Relaxed crystal structures

HfV2O6 (C2/m), relaxed in r2SCANh:
{"group": "C2/m", "cell": {"a": 10.305, "b": 3.381, "c": 7.038, "beta": 97.78}, "sites": [["Hf", "2a", 0, 0, 0], ["V", "4i", 0.2534, 0, 0.6768], ["O", "4i", 0.1193, 0, 0.7852], ["O", "4i", 0.193, 0, 0.3997], ["O", "4i", 0.3968, 0, 0.8781]]}

HfV2O6 (Pbcn), relaxed in r2SCANh:
{"group": "Pbcn", "cell": {"a": 13.939, "b": 5.242, "c": 4.984}, "sites": [["Hf", "4c", 0, 0.2218, 0.25], ["V", "8d", 0.1692, 0.3231, 0.8117], ["O", "8d", 0.0877, 0.4313, 0.5369], ["O", "8d", 0.0811, 0.0848, 0.9307], ["O", "8d", 0.2624, 0.1427, 0.6772]]}

ZnV3O8 (Iba2), relaxed in r2SCAN+U:
{"group": "Iba2", "cell": {"a": 9.831, "b": 14.295, "c": 8.417}, "sites": [["Zn", "8c", 0.1723, 0.1561, 0], ["V", "8c", 0.0561, 0.298, 0.6943], ["V", "8c", 0.1591, 0.1505, 0.3836], ["V", "8c", 0.1677, 0.4777, 0.1891], ["O", "8c", 0.0105, 0.1103, 0.4357], ["O", "8c", 0.018, 0.4203, 0.6838], ["O", "8c", 0.0876, 0.2334, 0.2044], ["O", "8c", 0.1449, 0.2624, 0.5316], ["O", "8c", 0.1509, 0.2732, 0.8566], ["O", "8c", 0.2277, 0.4229, 0.0293], ["O", "8c", 0.2247, 0.0814, 0.1997], ["O", "8c", 0.2173, 0.4199, 0.3454]]}

IrV3O9 (C2/c), relaxed in r2SCAN+U:
{"group": "C2/c", "cell": {"a": 14.066, "b": 6.984, "c": 10.05, "beta": 125.99}, "sites": [["Ir", "4c", 0.25, 0.25, 0], ["V", "4e", 0, 0.4751, 0.25], ["V", "8f", 0.1223, 0.1002, 0.1815], ["O", "4a", 0, 0, 0], ["O", "8f", 0.0734, 0.3271, 0.1958], ["O", "8f", 0.1023, 0.3916, 0.9099], ["O", "8f", 0.1619, 0.0391, 0.8421], ["O", "8f", 0.2319, 0.1254, 0.1618]]}
